Relaxed surfaces of BaZnAg4 (P-6m2)

Miller indices refer to the conventional cell with roughly a = 5.7 Å, c = 4.5 Å. A slab's termination, or an adsorbate's site, needn't be the most stable one. Unless it was free, the lattice is the bulk crystal's, which may come from another functional.

A (20-21) slab (40 Ag, 10 Ba and 10 Zn atoms), relaxed in r2SCAN with the first 18 atoms held:
60
Lattice="10.595 0 0 -3.3007 11.3573 0 0 0 26.863" pbc="T T F"
Zn 1.997 3.659 11.588
Zn 0.347 9.338 11.588
Ba 7.294 2.12 12.325
Ba 5.644 7.799 12.325
Ag 1.997 0.58 13.063
Ag 0.347 6.259 13.063
Ag 3.82 2.682 13.416
Ag 3.013 5.462 13.416
Ag 2.17 8.361 13.416
Ag 1.362 11.141 13.416
Ag 8.276 5.484 13.462
Ag 6.625 11.163 13.462
Zn 5.644 4.719 13.8
Zn 3.994 10.398 13.8
Ba 0.347 3.18 14.538
Ba -1.304 8.858 14.538
Ag 5.644 1.64 15.275
Ag 3.994 7.319 15.275
Ba 7.005 11.262 7.946
Ag 1.891 9.796 8.726
Ag 3.464 4.084 8.902
Ag 0.874 3.152 9.11
Ag -0.823 9.179 9.085
Ag 7.078 0.596 9.155
Ag 6.213 3.282 9.181
Ag 5.293 6.252 9.186
Ag 4.605 8.958 9.162
Zn 8.83 2.736 9.433
Zn 7.263 8.096 9.451
Ba 1.678 6.672 9.788
Ba 3.608 1.026 9.995
Ag 7.445 5.274 10.658
Ag 5.584 10.848 10.943
Ag 0.123 1.564 11.235
Ag -2.339 10.108 11.21
Ag -0.636 4.351 11.304
Ag 4.716 4.456 11.339
Ag -1.487 7.363 11.302
Ag 2.934 10.076 11.287
Ag 3.008 0.883 15.595
Ag 7.464 3.725 15.58
Ag 1.327 6.528 15.599
Ag 6.658 6.533 15.586
Ag 8.335 0.841 15.701
Ag 5.844 9.45 15.693
Zn 0.37 0.117 15.944
Zn -1.509 5.692 16.435
Ba 2.383 9.956 16.866
Ba 4.317 4.311 17.099
Ag 9.313 2.863 17.456
Ag 7.727 8.256 17.469
Ag 1.412 1.984 17.678
Ag 0.756 4.756 17.688
Ag -0.165 7.688 17.695
Ag -1.082 10.433 17.68
Ag 4.919 7.806 17.832
Ag 6.653 1.73 17.851
Zn 3.951 1.143 18.147
Zn 2.394 6.872 18.069
Ba 6.289 11.081 18.953

A (10-11) slab (40 Ag, 10 Ba and 10 Zn atoms), relaxed in r2SCAN with the first 32 atoms held:
60
Lattice="7.3683 0 0 2.6222 10.8331 0 0 0 32.4774" pbc="T T F"
Ag 2.622 4.377 12.347
Ag 7.617 9.793 12.347
Ag 6.306 1.183 13.447
Ag 5.145 3.834 13.447
Ag 3.933 6.599 13.447
Ag 2.772 9.251 13.447
Ba 2.622 1.149 13.459
Ba 7.617 6.565 13.459
Zn 7.617 3.337 14.571
Zn 5.244 8.754 14.571
Ag 2.722 4.421 15.15
Ag 7.717 9.837 15.15
Ag 0.249 0.109 15.683
Ag 5.244 5.526 15.683
Ag 1.56 2.331 16.783
Ba 5.244 2.298 16.795
Ag 7.767 4.983 16.783
Ba 2.871 7.714 16.795
Ag 6.555 7.748 16.783
Ag 5.394 10.4 16.783
Zn 2.871 4.486 17.906
Zn 7.867 9.903 17.906
Ag 0.349 0.153 18.486
Ag 5.344 5.569 18.486
Ag 2.871 1.258 19.018
Ag 7.867 6.675 19.018
Ag 5.394 0.715 20.118
Ba 7.867 3.446 20.13
Ag 4.182 3.48 20.118
Ag 3.021 6.132 20.118
Ba 5.494 8.863 20.13
Ag 9.178 8.897 20.118
Zn 2.321 1.043 8.174
Ag 4.851 2.133 8.666
Ag 2.466 7.519 8.752
Ag 7.486 2.987 8.868
Ag 4.898 8.866 8.898
Ba 4.975 5.401 9.754
Ba 9.754 10.721 9.918
Ag 8.576 5.387 10.148
Ag 3.625 0.022 10.22
Ag 2.507 2.727 10.182
Ag 7.394 8.015 10.183
Zn 4.93 2.201 11.325
Zn 2.556 7.519 11.334
Ag 7.429 3.261 11.759
Ag 5.061 8.665 11.782
Zn 5.483 5.641 21.183
Zn 0.441 0.182 21.279
Ag 2.989 1.317 21.694
Ag 8.077 6.754 21.814
Ag 3.195 7.897 22.329
Ag 5.427 2.336 22.516
Ag 6.889 4.609 23.186
Ag 5.754 7.363 23.216
Ag 0.722 2.019 23.292
Ag 4.647 10.013 23.329
Ba 3.178 4.748 23.641
Ba 8.288 9.973 23.742
Zn 3.144 1.396 24.26

A (30-31) slab (28 Ag, 7 Ba and 7 Zn atoms), relaxed in r2SCAN with the first 13 atoms held:
42
Lattice="5.9136 0 0 2.9568 14.1463 0 0 0 26.9559" pbc="T T F"
Ag 2.957 2.036 11.928
Ba 5.914 4.097 12.691
Ag 2.957 8.813 12.691
Ag 4.466 11.177 12.674
Ag 7.361 11.177 12.674
Zn 5.914 13.528 12.691
Ag 2.957 6.133 13.52
Ag 1.509 1.128 14.265
Ag 4.404 1.128 14.265
Zn 2.957 3.479 14.282
Ba 5.914 8.195 14.282
Ag 2.957 12.91 14.282
Ag 2.957 10.231 15.111
Ag 5.922 10.552 8.122
Ag 4.357 12.919 8.135
Ag 7.477 12.919 8.136
Zn 5.917 1.081 8.203
Ag 5.922 7.926 8.919
Ba 2.965 9.753 9.288
Ag 2.959 0.712 9.369
Ag 1.387 2.969 9.574
Ag 4.528 2.972 9.571
Zn 5.916 5.295 9.642
Ag 5.914 12.14 10.402
Ag 2.958 4.748 10.983
Ba 2.957 14.093 11.111
Ag 4.476 7.051 11.175
Ag 7.354 7.05 11.176
Zn 5.928 9.448 11.155
Ag 5.909 2.83 15.898
Ag 1.531 5.212 15.899
Ag 4.376 5.212 15.895
Zn 2.961 7.572 15.864
Ba 5.911 12.344 15.975
Ag 5.911 0.117 16.69
Ag 5.905 7.094 17.379
Ag 4.44 9.427 17.381
Ag 7.386 9.42 17.377
Zn 2.954 11.678 17.46
Ba 2.949 2.301 17.598
Ag 5.903 4.458 18.202
Ba 2.95 6.625 19.031

A (21-32) slab (32 Ag, 8 Ba and 8 Zn atoms), relaxed in r2SCAN with the first 16 atoms held:
48
Lattice="7.3683 0 0 2.1239 12.4375 0 0 0 27.3904" pbc="T T F"
Zn 4.746 7.625 11.99
Ag 4.846 2.584 12.227
Ag 2.273 8.824 12.258
Ag 7.119 10.031 12.475
Ag 3.684 0.029 12.938
Ba 0 0 12.959
Zn 2.373 2.406 13.443
Ag 7.269 3.605 13.71
Ag 4.597 9.803 13.68
Ag 4.746 4.813 13.927
Ag 3.435 7.249 14.391
Ba 7.119 7.219 14.411
Zn 2.124 9.626 14.896
Ag 2.224 4.585 15.133
Ag 7.019 10.825 15.163
Ag 4.497 12.032 15.38
Ag 7.365 12.175 8.133
Ag 2.782 0.956 8.206
Ba 5.177 3.303 8.407
Ag 1.356 3.347 8.768
Zn 7.566 5.795 9.124
Ag 0.243 0.526 9.399
Ag 4.948 6.707 9.474
Ag 2.352 7.753 9.569
Ba 4.826 10.283 9.704
Ag 8.534 10.434 10.092
Zn 5.068 0.436 10.594
Ag 7.253 7.816 10.825
Ag 2.536 1.616 10.859
Ag 7.328 2.729 11.063
Ba 2.419 5.169 11.498
Ag 6.119 5.207 11.524
Ag 1.054 2.047 15.846
Ba 4.73 2.022 15.889
Zn 7.172 4.424 16.334
Ag 4.58 5.613 16.529
Ag 9.356 11.772 16.573
Ag 2.123 6.859 16.899
Ag 7.998 9.216 17.236
Ba 4.337 9.361 17.67
Zn 6.954 11.692 17.78
Ag 6.91 6.667 17.855
Ag 2.303 0.495 17.97
Ag 7.097 1.54 18.257
Ag 5.739 3.967 18.578
Ba 1.979 4.086 19.007
Zn 4.599 6.263 19.069
Ag 4.522 1.523 19.162
